Relaxed structures from a DFT study of interstitial O at the coherent twin boundary on (111) in Ru (Fm-3m)

They can include metastable forms and reference structures, such as a clean host or a free molecule. Learned potentials proposed many of the starting structures, and made any amorphous part.

A guest at one site (ORu192), relaxed in r2SCAN:
193
Lattice="8.0305 -4.6364 0 0 9.2729 0 0 0 34.8831" pbc="T T T"
Ru 6.692 -2.319 0.032
Ru 0.001 0 0.031
Ru 2.676 0 0.031
Ru 5.355 0 0.03
Ru 8.029 0.001 0.03
Ru 1.338 2.317 0.031
Ru 4.015 2.318 0.032
Ru 6.691 2.316 0.03
Ru 2.678 4.637 0.03
Ru 5.352 4.636 0.03
Ru 1.338 6.954 0.032
Ru 4.015 6.953 0.03
Ru 5.356 -3.09 2.215
Ru 8.028 -3.09 2.217
Ru 4.015 -0.773 2.222
Ru 6.692 -0.776 2.215
Ru 2.678 1.546 2.217
Ru 5.35 1.546 2.215
Ru 1.338 3.863 2.222
Ru 4.015 3.86 2.215
Ru 6.692 3.863 2.222
Ru 0.002 6.183 2.215
Ru 2.674 6.183 2.215
Ru 1.338 8.498 2.217
Ru 2.679 -1.544 4.382
Ru 5.35 -1.544 4.375
Ru 1.338 0.772 4.385
Ru 4.014 0.769 4.382
Ru 6.692 0.772 4.377
Ru 0.003 3.092 4.382
Ru 2.673 3.092 4.382
Ru 5.357 3.093 4.375
Ru 8.028 3.093 4.382
Ru 1.338 5.404 4.375
Ru 4.015 5.409 4.377
Ru 6.692 5.405 4.382
Ru 6.697 -2.322 6.625
Ru 0.004 0.002 6.595
Ru 2.673 0.002 6.595
Ru 5.366 0.006 6.59
Ru 8.019 0.007 6.59
Ru 1.338 2.313 6.595
Ru 4.01 2.315 6.625
Ru 6.691 2.304 6.59
Ru 2.688 4.644 6.59
Ru 5.341 4.642 6.59
Ru 4.016 6.94 6.59
Ru 1.338 6.96 6.625
Ru 8.028 -3.09 8.738
Ru 4.044 -0.79 8.717
Ru 6.703 -0.773 8.741
Ru 2.679 1.547 8.738
Ru 5.348 1.535 8.741
Ru 8.025 1.555 8.741
Ru 6.663 3.847 8.717
Ru 1.338 3.896 8.717
Ru 4.004 3.863 8.741
Ru 2.682 6.191 8.741
Ru 5.359 6.172 8.741
Ru 1.338 8.497 8.738
Ru 2.889 -0.123 10.825
Ru 1.338 2.563 10.825
Ru 7.818 4.513 10.825
Ru 4.057 -2.312 10.887
Ru 6.693 -2.319 10.903
Ru 5.368 -0.04 10.887
Ru 4.014 2.317 10.903
Ru 6.65 2.325 10.887
Ru 5.339 4.596 10.887
Ru 0.027 4.668 10.887
Ru 2.65 4.668 10.887
Ru 1.338 6.956 10.903
O 1.338 0.772 11.504
Ru 6.676 -3.853 13.137
Ru 5.364 -1.552 13.126
Ru 8.013 -1.538 13.137
Ru 4.031 0.784 13.137
Ru 6.692 0.772 13.135
Ru 2.694 3.098 13.137
Ru 5.343 3.084 13.126
Ru 1.338 5.421 13.126
Ru 4.015 5.409 13.135
Ru 0.002 7.708 13.137
Ru 2.675 7.708 13.137
Ru 1.338 0.772 13.416
Ru 5.354 -3.082 15.306
Ru 8.001 -3.075 15.342
Ru 4.015 -0.773 15.311
Ru 6.684 -0.778 15.306
Ru 2.706 1.562 15.342
Ru 5.353 1.554 15.306
Ru 1.338 3.863 15.311
Ru 4.023 3.858 15.306
Ru 6.692 3.863 15.311
Ru 0.008 6.177 15.306
Ru 2.668 6.177 15.306
Ru 1.338 8.466 15.342
Ru 6.679 -2.311 17.525
Ru 2.681 -0.003 17.514
Ru 5.352 0.004 17.5
Ru 8.028 -0.004 17.5
Ru 1.338 2.323 17.514
Ru 4.028 2.325 17.525
Ru 6.696 2.317 17.5
Ru 2.679 4.633 17.5
Ru 5.355 4.64 17.5
Ru 8.026 4.633 17.514
Ru 1.338 6.939 17.525
Ru 4.011 6.954 17.5
Ru 6.692 -3.863 19.695
Ru 5.352 -1.545 19.692
Ru 8.03 -1.546 19.695
Ru 1.338 0.772 19.693
Ru 4.015 0.773 19.695
Ru 6.692 0.772 19.692
Ru 2.677 3.09 19.695
Ru 5.354 3.091 19.692
Ru 1.338 5.408 19.692
Ru 4.015 5.409 19.692
Ru 0 7.727 19.695
Ru 2.676 7.727 19.695
Ru 1.338 -0.773 21.856
Ru 4.014 -0.772 21.858
Ru 6.691 -0.772 21.855
Ru 0 1.545 21.856
Ru 2.676 1.545 21.856
Ru 5.355 1.545 21.855
Ru 8.029 1.543 21.855
Ru 1.338 3.862 21.858
Ru 4.016 3.865 21.855
Ru 6.693 3.864 21.858
Ru 2.677 6.18 21.855
Ru 5.352 6.182 21.855
Ru 4.015 -2.319 24.077
Ru 6.692 -2.319 24.077
Ru 0 0 24.079
Ru 2.676 0 24.079
Ru 5.354 -0.001 24.077
Ru 1.338 2.317 24.079
Ru 4.015 2.318 24.077
Ru 6.692 2.317 24.077
Ru 0 4.637 24.077
Ru 2.677 4.637 24.077
Ru 5.353 4.636 24.077
Ru 1.338 6.954 24.077
Ru 6.692 -3.864 26.21
Ru 2.677 -1.546 26.21
Ru 5.353 -1.546 26.211
Ru 1.338 0.772 26.211
Ru 4.015 0.772 26.21
Ru 6.692 0.772 26.211
Ru 0 3.091 26.21
Ru 2.677 3.091 26.21
Ru 5.354 3.091 26.211
Ru 1.338 5.409 26.211
Ru 4.015 5.409 26.211
Ru 0 7.727 26.21
Ru 6.692 -2.319 28.344
Ru 0 0 28.345
Ru 2.676 0 28.345
Ru 5.354 0 28.345
Ru 8.03 0 28.345
Ru 1.338 2.317 28.345
Ru 4.015 2.318 28.344
Ru 6.692 2.317 28.345
Ru 2.677 4.636 28.345
Ru 5.353 4.637 28.345
Ru 1.338 6.954 28.344
Ru 4.015 6.954 28.345
Ru 5.354 -3.091 30.565
Ru 1.338 -0.773 30.566
Ru 4.015 -0.773 30.565
Ru 6.692 -0.773 30.565
Ru 0 1.545 30.566
Ru 2.676 1.545 30.566
Ru 5.353 1.545 30.565
Ru 1.338 3.863 30.565
Ru 4.015 3.863 30.565
Ru 6.692 3.863 30.565
Ru 0 6.182 30.565
Ru 2.676 6.182 30.565
Ru 2.677 -1.545 32.727
Ru 5.353 -1.546 32.727
Ru 1.338 0.772 32.728
Ru 4.015 0.771 32.727
Ru 6.692 0.772 32.727
Ru 0.001 3.091 32.727
Ru 2.676 3.091 32.727
Ru 5.354 3.091 32.727
Ru 8.03 3.091 32.727
Ru 1.338 5.409 32.727
Ru 4.015 5.409 32.727
Ru 6.692 5.408 32.727

A guest at one site (ORu192), relaxed in r2SCAN:
193
Lattice="8.0305 -4.6364 0 0 9.2729 0 0 0 34.8831" pbc="T T T"
Ru 4.016 -2.319 0.053
Ru 6.691 -2.317 0.054
Ru -0.001 0 0.053
Ru 2.678 0 0.053
Ru 5.355 0.001 0.053
Ru 1.338 2.319 0.053
Ru 4.016 2.319 0.054
Ru 6.692 2.318 0.053
Ru -0.001 4.638 0.053
Ru 2.678 4.638 0.053
Ru 5.352 4.637 0.053
Ru 1.338 6.954 0.054
Ru 5.354 -3.091 2.24
Ru 1.338 -0.771 2.241
Ru 4.015 -0.772 2.239
Ru 6.693 -0.772 2.24
Ru 0.001 1.545 2.241
Ru 2.676 1.545 2.241
Ru 5.353 1.545 2.24
Ru 1.338 3.863 2.239
Ru 4.014 3.864 2.24
Ru 6.693 3.865 2.239
Ru 0 6.183 2.24
Ru 2.677 6.183 2.24
Ru 6.692 -3.862 4.401
Ru 5.353 -1.545 4.401
Ru 8.029 -1.545 4.401
Ru 1.338 0.773 4.402
Ru 4.016 0.774 4.401
Ru 6.692 0.773 4.402
Ru 2.678 3.091 4.401
Ru 5.354 3.091 4.401
Ru 1.338 5.409 4.401
Ru 4.015 5.41 4.402
Ru 0.001 7.727 4.401
Ru 2.676 7.727 4.401
Ru 4.015 -2.318 6.622
Ru 6.692 -2.318 6.622
Ru 0 0 6.623
Ru 2.677 0 6.623
Ru 5.353 0 6.622
Ru 1.338 2.319 6.623
Ru 4.015 2.318 6.622
Ru 6.692 2.319 6.622
Ru 0 4.637 6.622
Ru 2.677 4.637 6.622
Ru 5.354 4.637 6.622
Ru 1.338 6.955 6.622
Ru 5.354 -3.091 8.756
Ru 1.338 -0.773 8.755
Ru 4.016 -0.773 8.755
Ru 6.692 -0.772 8.756
Ru 0 1.546 8.755
Ru 2.677 1.546 8.755
Ru 5.354 1.546 8.756
Ru 1.338 3.864 8.755
Ru 4.015 3.864 8.756
Ru 6.692 3.864 8.755
Ru 0 6.182 8.756
Ru 2.677 6.182 8.756
Ru 4.015 -2.318 10.888
Ru 6.692 -2.318 10.888
Ru 0.001 0.001 10.888
Ru 2.676 0.001 10.888
Ru 5.354 0.001 10.888
Ru 1.338 2.318 10.888
Ru 4.016 2.319 10.888
Ru 6.693 2.318 10.888
Ru 0 4.636 10.888
Ru 2.677 4.636 10.888
Ru 5.354 4.637 10.888
Ru 1.338 6.955 10.888
Ru 6.692 -3.863 13.109
Ru 2.677 -1.545 13.109
Ru 5.353 -1.545 13.111
Ru 1.338 0.773 13.105
Ru 4.016 0.773 13.109
Ru 6.692 0.773 13.109
Ru 0 3.092 13.109
Ru 2.677 3.092 13.109
Ru 5.354 3.092 13.111
Ru 1.338 5.409 13.111
Ru 4.015 5.41 13.109
Ru 0 7.728 13.109
Ru 5.355 -3.091 15.269
Ru 1.338 -0.771 15.27
Ru 4.015 -0.772 15.275
Ru 6.693 -0.773 15.269
Ru 0.001 1.545 15.27
Ru 2.675 1.545 15.27
Ru 5.353 1.546 15.269
Ru 1.338 3.864 15.275
Ru 4.015 3.863 15.269
Ru 6.693 3.864 15.275
Ru 0 6.183 15.269
Ru 2.676 6.183 15.269
Ru 8.029 -4.637 17.456
Ru 4.017 -2.318 17.456
Ru 6.69 -2.317 17.457
Ru 2.678 0 17.456
Ru 5.354 -0.001 17.456
Ru 1.338 2.32 17.456
Ru 4.017 2.32 17.457
Ru 6.69 2.319 17.456
Ru 0.001 4.638 17.456
Ru 2.676 4.638 17.456
Ru 5.353 4.635 17.456
Ru 1.338 6.953 17.457
Ru 5.378 -1.559 19.63
Ru 2.68 -1.544 19.644
Ru 4.016 0.77 19.644
Ru 0.003 3.094 19.644
Ru 2.674 3.094 19.644
Ru 5.329 3.077 19.63
Ru 8.027 3.092 19.644
Ru 1.338 5.438 19.63
Ru 6.691 5.406 19.644
Ru 1.338 0.773 19.653
Ru 6.692 0.773 19.66
Ru 4.015 5.41 19.66
Ru 1.338 -0.771 21.798
Ru 4.033 -0.782 21.797
Ru 6.7 -0.764 21.814
Ru 0.001 1.545 21.798
Ru 2.676 1.545 21.798
Ru 5.357 1.535 21.814
Ru 8.019 1.548 21.814
Ru 1.338 3.884 21.797
Ru 4.008 3.873 21.814
Ru 6.675 3.854 21.797
Ru 2.688 6.185 21.814
Ru 5.35 6.172 21.814
Ru 2.902 -0.129 23.922
Ru 1.338 2.578 23.922
Ru 7.806 4.507 23.922
Ru 4.059 -2.322 24.067
Ru 6.693 -2.318 24.069
Ru 5.379 -0.035 24.067
Ru 4.015 2.318 24.069
Ru 6.648 2.315 24.067
Ru 5.328 4.601 24.067
Ru 0.018 4.677 24.067
Ru 2.658 4.677 24.067
Ru 1.338 6.956 24.069
O 1.338 0.773 24.564
Ru 5.363 -1.55 26.212
Ru 2.684 -1.538 26.212
Ru 4.012 0.764 26.212
Ru 6.692 0.773 26.203
Ru 0.01 3.094 26.212
Ru 2.667 3.094 26.212
Ru 5.344 3.086 26.212
Ru 8.024 3.099 26.212
Ru 1.338 5.42 26.212
Ru 4.015 5.41 26.203
Ru 6.695 5.4 26.212
Ru 1.338 0.773 26.488
Ru 4.021 -2.308 28.349
Ru 5.348 -0.009 28.349
Ru 6.687 2.328 28.349
Ru 0.011 4.637 28.349
Ru 2.666 4.637 28.349
Ru 5.359 4.627 28.349
Ru 6.681 -2.311 28.369
Ru 2.722 -0.026 28.405
Ru 4.026 2.325 28.369
Ru 1.338 2.371 28.405
Ru 7.985 4.611 28.405
Ru 1.338 6.942 28.369
Ru 1.338 -0.772 30.597
Ru 4.023 -0.777 30.597
Ru 6.694 -0.772 30.579
Ru 0 1.546 30.597
Ru 2.677 1.546 30.597
Ru 5.353 1.544 30.579
Ru 8.029 1.548 30.579
Ru 1.338 3.874 30.597
Ru 4.013 3.865 30.579
Ru 6.684 3.859 30.597
Ru 2.679 6.184 30.579
Ru 5.354 6.18 30.579
Ru 1.338 0.773 32.747
Ru 2.68 -1.546 32.752
Ru 5.36 -1.548 32.75
Ru 4.017 0.771 32.752
Ru 6.692 0.773 32.751
Ru 0.001 3.094 32.752
Ru 2.676 3.094 32.752
Ru 5.348 3.088 32.75
Ru 8.028 3.091 32.752
Ru 1.338 5.416 32.75
Ru 4.015 5.41 32.751
Ru 6.69 5.407 32.752

A guest at one site (ORu192), relaxed in r2SCAN:
193
Lattice="8.0305 -4.6364 0 0 9.2729 0 0 0 34.8831" pbc="T T T"
Ru 6.691 -2.319 0.024
Ru 2.677 -0.001 0.023
Ru 5.354 0 0.021
Ru 1.338 2.318 0.023
Ru 4.015 2.318 0.024
Ru 6.692 2.317 0.021
Ru 0 4.636 0.021
Ru 2.677 4.636 0.021
Ru 5.353 4.636 0.021
Ru 1.338 6.953 0.024
Ru 4.015 6.954 0.021
Ru -0.001 9.272 0.023
Ru 5.352 -3.089 2.206
Ru 8.029 -3.091 2.21
Ru 4.013 -0.772 2.203
Ru 6.689 -0.773 2.206
Ru 2.677 1.545 2.21
Ru 5.355 1.547 2.206
Ru 1.338 3.861 2.203
Ru 4.018 3.864 2.206
Ru 6.694 3.864 2.203
Ru 0.001 6.179 2.206
Ru 2.676 6.179 2.206
Ru 1.338 8.499 2.21
Ru 6.69 -3.86 4.374
Ru 5.347 -1.543 4.369
Ru 8.025 -1.547 4.374
Ru 1.338 0.772 4.368
Ru 4.017 0.777 4.374
Ru 6.692 0.772 4.378
Ru 2.682 3.089 4.374
Ru 5.36 3.094 4.369
Ru 1.338 5.401 4.369
Ru 4.015 5.409 4.378
Ru 0.003 7.723 4.374
Ru 2.673 7.723 4.374
Ru 4.024 -2.322 6.598
Ru 6.69 -2.318 6.573
Ru 2.696 -0.012 6.572
Ru 5.361 -0.007 6.598
Ru 1.338 2.34 6.572
Ru 4.017 2.319 6.573
Ru 6.683 2.315 6.598
Ru 0.002 4.645 6.598
Ru 2.675 4.645 6.598
Ru 5.346 4.63 6.598
Ru 8.011 4.625 6.572
Ru 1.338 6.952 6.573
Ru 7.968 -3.056 8.666
Ru 4.02 -0.776 8.738
Ru 2.739 1.581 8.666
Ru 1.338 3.869 8.738
Ru 6.687 3.86 8.738
Ru 1.338 8.428 8.666
Ru 5.363 -3.09 8.751
Ru 6.695 -0.783 8.751
Ru 5.344 1.547 8.751
Ru 4.012 3.854 8.751
Ru 0.006 6.189 8.751
Ru 2.67 6.189 8.751
O 1.338 0.772 10.05
Ru 4.016 -2.316 10.881
Ru 6.658 -2.299 10.927
Ru 5.351 -0.003 10.881
Ru 4.049 2.337 10.927
Ru 6.691 2.321 10.881
Ru 0.003 4.635 10.881
Ru 2.673 4.635 10.881
Ru 5.355 4.633 10.881
Ru 1.338 6.915 10.927
Ru 2.816 -0.081 11.049
Ru 1.338 2.479 11.049
Ru 7.89 4.555 11.049
Ru 6.69 -3.846 13.137
Ru 5.373 -1.558 13.149
Ru 8.014 -1.554 13.137
Ru 4.016 0.791 13.137
Ru 2.693 3.082 13.137
Ru 5.334 3.079 13.149
Ru 1.338 5.432 13.149
Ru 0.015 7.716 13.137
Ru 2.661 7.716 13.137
Ru 1.338 0.772 13.189
Ru 6.692 0.772 13.157
Ru 4.015 5.409 13.157
Ru 8.026 -3.089 15.316
Ru 4.014 -0.773 15.321
Ru 6.679 -0.763 15.315
Ru 2.681 1.547 15.316
Ru 8.028 1.529 15.315
Ru 5.368 1.551 15.315
Ru 1.338 3.862 15.321
Ru 4.028 3.873 15.315
Ru 6.693 3.864 15.321
Ru 2.679 6.165 15.315
Ru 5.338 6.188 15.315
Ru 1.338 8.494 15.316
Ru 4.016 -2.317 17.499
Ru 6.693 -2.319 17.506
Ru 2.677 -0.001 17.499
Ru 5.353 -0.002 17.499
Ru 1.338 2.318 17.499
Ru 4.014 2.317 17.506
Ru 6.691 2.319 17.499
Ru 0.002 4.636 17.499
Ru 2.675 4.636 17.499
Ru 5.354 4.634 17.499
Ru 1.338 6.955 17.506
Ru 0 9.272 17.499
Ru 6.692 -3.864 19.686
Ru 5.352 -1.545 19.687
Ru 1.338 0.772 19.686
Ru 4.015 0.773 19.686
Ru 6.692 0.772 19.692
Ru -0.001 3.09 19.686
Ru 2.677 3.09 19.686
Ru 5.354 3.091 19.687
Ru 1.338 5.407 19.687
Ru 4.015 5.409 19.692
Ru 0 7.727 19.686
Ru 2.676 7.727 19.686
Ru 5.354 -3.092 21.848
Ru 4.014 -0.773 21.85
Ru 6.692 -0.774 21.848
Ru 5.353 1.545 21.848
Ru 1.338 3.863 21.85
Ru 4.015 3.863 21.848
Ru 6.692 3.863 21.85
Ru 0 6.182 21.848
Ru 2.676 6.182 21.848
Ru 1.338 -0.773 21.852
Ru 0 1.545 21.852
Ru 2.676 1.545 21.852
Ru 4.015 -2.319 24.07
Ru 6.692 -2.319 24.071
Ru 2.677 -0.001 24.069
Ru 5.353 -0.001 24.07
Ru 1.338 2.318 24.069
Ru 4.015 2.317 24.071
Ru 6.692 2.318 24.07
Ru 0 4.636 24.07
Ru 2.676 4.636 24.07
Ru 5.354 4.636 24.07
Ru 1.338 6.954 24.071
Ru -0.001 9.272 24.069
Ru 6.692 -3.864 26.203
Ru 2.677 -1.546 26.203
Ru 5.353 -1.546 26.202
Ru 1.338 0.772 26.203
Ru 4.015 0.772 26.203
Ru 6.692 0.772 26.202
Ru 0 3.09 26.203
Ru 2.677 3.09 26.203
Ru 5.354 3.091 26.202
Ru 1.338 5.408 26.202
Ru 4.015 5.409 26.202
Ru 0 7.727 26.203
Ru 4.015 -2.319 28.337
Ru 6.692 -2.319 28.337
Ru 2.677 -0.001 28.335
Ru 5.353 0 28.337
Ru 1.338 2.318 28.335
Ru 4.015 2.318 28.337
Ru 6.692 2.318 28.337
Ru 0 4.635 28.337
Ru 2.677 4.635 28.337
Ru 5.354 4.636 28.337
Ru 1.338 6.954 28.337
Ru 0 9.272 28.335
Ru 1.338 -0.773 30.556
Ru 4.015 -0.774 30.557
Ru 6.692 -0.773 30.557
Ru 0 1.545 30.556
Ru 2.676 1.545 30.556
Ru 5.354 1.544 30.557
Ru 1.338 3.864 30.557
Ru 4.015 3.863 30.557
Ru 6.691 3.863 30.557
Ru -0.001 6.181 30.557
Ru 2.677 6.181 30.557
Ru 5.353 6.181 30.557
Ru 6.693 -3.864 32.718
Ru 2.676 -1.545 32.718
Ru 5.354 -1.546 32.719
Ru 1.338 0.772 32.717
Ru 4.014 0.773 32.718
Ru 6.692 0.772 32.719
Ru 0 3.089 32.718
Ru 2.676 3.089 32.718
Ru 5.353 3.09 32.719
Ru 1.338 5.409 32.719
Ru 4.015 5.409 32.719
Ru 0.001 7.727 32.718

A guest at one site (ORu192), relaxed in r2SCAN:
193
Lattice="8.0305 -4.6364 0 0 9.2729 0 0 0 34.8831" pbc="T T T"
Ru 3.997 -2.308 0.004
Ru 6.691 -2.321 0.018
Ru 0 0 0.023
Ru 2.675 0.001 0.018
Ru 5.353 0 0.026
Ru 1.339 2.316 0.018
Ru 4.033 2.328 0.004
Ru 6.694 2.318 0.018
Ru 0 4.615 0.004
Ru 2.677 4.636 0.026
Ru 5.355 4.638 0.018
Ru 1.336 6.955 0.018
Ru 5.334 -3.08 2.185
Ru 1.341 -0.775 2.194
Ru 4.015 -0.759 2.209
Ru 6.68 -0.78 2.209
Ru 0 1.548 2.194
Ru 5.366 1.538 2.209
Ru 2.697 1.557 2.185
Ru 1.35 3.856 2.209
Ru 4.015 3.877 2.209
Ru 6.689 3.862 2.194
Ru 0 6.159 2.185
Ru 2.664 6.174 2.209
Ru 6.483 -3.743 4.305
Ru 1.547 0.893 4.305
Ru 0 7.486 4.305
Ru 2.677 -1.546 4.397
Ru 5.316 -1.547 4.39
Ru 6.712 0.74 4.39
Ru 4.033 0.806 4.39
Ru 0 3.091 4.397
Ru 2.714 3.089 4.39
Ru 5.353 3.09 4.397
Ru 1.318 5.377 4.39
Ru 3.997 5.442 4.39
O 0 0 4.998
Ru 3.999 -2.309 6.625
Ru 6.701 -2.294 6.637
Ru 2.693 -0.021 6.637
Ru 5.353 0 6.627
Ru 1.329 2.343 6.637
Ru 4.031 2.327 6.625
Ru 6.666 2.314 6.637
Ru 0 4.618 6.625
Ru 2.677 4.636 6.627
Ru 5.337 4.616 6.637
Ru 1.364 6.95 6.637
Ru 0 0 6.911
Ru 5.351 -3.09 8.775
Ru 1.371 -0.792 8.817
Ru 4.019 -0.776 8.775
Ru 6.692 -0.768 8.775
Ru 2.679 1.546 8.775
Ru 5.349 1.543 8.775
Ru 0 1.583 8.817
Ru 6.659 3.844 8.817
Ru 1.338 3.868 8.775
Ru 4.011 3.86 8.775
Ru 0 6.179 8.775
Ru 2.681 6.18 8.775
Ru 4.021 -2.322 10.913
Ru 6.679 -2.322 10.925
Ru 2.68 0.013 10.925
Ru 5.353 0 10.923
Ru 1.351 2.314 10.925
Ru 4.009 2.314 10.913
Ru 6.702 2.309 10.925
Ru 0 4.643 10.913
Ru 2.677 4.636 10.923
Ru 5.35 4.649 10.925
Ru 1.328 6.945 10.925
Ru 0 0 10.951
Ru 6.694 -3.866 13.141
Ru 2.677 -1.546 13.141
Ru 5.351 -1.541 13.143
Ru 1.336 0.771 13.141
Ru 4.021 0.772 13.143
Ru 6.689 0.768 13.143
Ru 0 3.091 13.141
Ru 2.679 3.095 13.143
Ru 5.353 3.09 13.141
Ru 1.341 5.404 13.143
Ru 4.009 5.409 13.143
Ru 0 7.73 13.141
Ru 5.352 -3.091 15.307
Ru 1.339 -0.774 15.306
Ru 4.013 -0.773 15.304
Ru 6.693 -0.775 15.304
Ru 0 1.546 15.306
Ru 2.678 1.546 15.307
Ru 5.354 1.547 15.304
Ru 1.337 3.862 15.304
Ru 4.017 3.863 15.304
Ru 6.691 3.863 15.306
Ru 0 6.18 15.307
Ru 2.676 6.183 15.304
Ru 4.015 -2.319 17.491
Ru 6.692 -2.319 17.492
Ru 0 0 17.491
Ru 2.676 0 17.492
Ru 5.353 0 17.492
Ru 1.338 2.317 17.492
Ru 4.015 2.318 17.491
Ru 6.692 2.318 17.492
Ru 0 4.636 17.491
Ru 2.677 4.636 17.492
Ru 5.354 4.636 17.492
Ru 1.338 6.954 17.492
Ru 6.691 -3.864 19.678
Ru 2.676 -1.546 19.678
Ru 5.353 -1.546 19.678
Ru 1.339 0.773 19.678
Ru 4.015 0.773 19.678
Ru 6.692 0.772 19.678
Ru 0 3.09 19.678
Ru 2.677 3.09 19.678
Ru 5.354 3.091 19.678
Ru 1.338 5.409 19.678
Ru 4.015 5.409 19.678
Ru 0 7.726 19.678
Ru 5.354 -3.092 21.84
Ru 1.338 -0.773 21.841
Ru 4.015 -0.773 21.84
Ru 6.691 -0.773 21.84
Ru 0 1.545 21.841
Ru 2.676 1.545 21.84
Ru 5.354 1.545 21.84
Ru 1.339 3.863 21.84
Ru 4.015 3.864 21.84
Ru 6.692 3.863 21.841
Ru 0 6.182 21.84
Ru 2.677 6.181 21.84
Ru 4.015 -2.319 24.062
Ru 6.692 -2.318 24.061
Ru 0 0 24.061
Ru 2.677 0 24.061
Ru 5.353 0 24.061
Ru 1.338 2.318 24.061
Ru 4.015 2.318 24.062
Ru 6.692 2.318 24.061
Ru 0 4.636 24.062
Ru 2.677 4.636 24.061
Ru 5.353 4.636 24.061
Ru 1.338 6.954 24.061
Ru 6.692 -3.864 26.195
Ru 2.677 -1.546 26.195
Ru 5.354 -1.546 26.195
Ru 1.338 0.772 26.195
Ru 4.015 0.772 26.195
Ru 6.692 0.773 26.195
Ru 0 3.091 26.195
Ru 2.676 3.091 26.195
Ru 5.353 3.091 26.195
Ru 1.338 5.409 26.195
Ru 4.015 5.409 26.195
Ru 0 7.727 26.195
Ru 4.015 -2.319 28.329
Ru 6.691 -2.318 28.328
Ru 0 0 28.328
Ru 2.677 0 28.328
Ru 5.353 0 28.328
Ru 1.339 2.318 28.328
Ru 4.015 2.318 28.329
Ru 6.692 2.317 28.328
Ru 0 4.636 28.329
Ru 2.677 4.636 28.328
Ru 5.353 4.636 28.328
Ru 1.338 6.954 28.328
Ru 1.337 -0.772 30.547
Ru 4.014 -0.773 30.549
Ru 6.692 -0.774 30.549
Ru 0 1.544 30.547
Ru 5.354 1.546 30.549
Ru 1.338 3.862 30.549
Ru 4.016 3.863 30.549
Ru 6.693 3.864 30.547
Ru 2.676 6.182 30.549
Ru 5.354 -3.092 30.552
Ru 2.676 1.545 30.552
Ru 0 6.182 30.552
Ru 6.691 -3.864 32.71
Ru 2.678 -1.546 32.711
Ru 5.351 -1.546 32.71
Ru 1.339 0.773 32.71
Ru 4.016 0.774 32.71
Ru 6.693 0.77 32.71
Ru 0 3.092 32.711
Ru 2.679 3.091 32.71
Ru 5.352 3.09 32.711
Ru 1.337 5.407 32.71
Ru 4.014 5.411 32.71
Ru 0 7.727 32.71
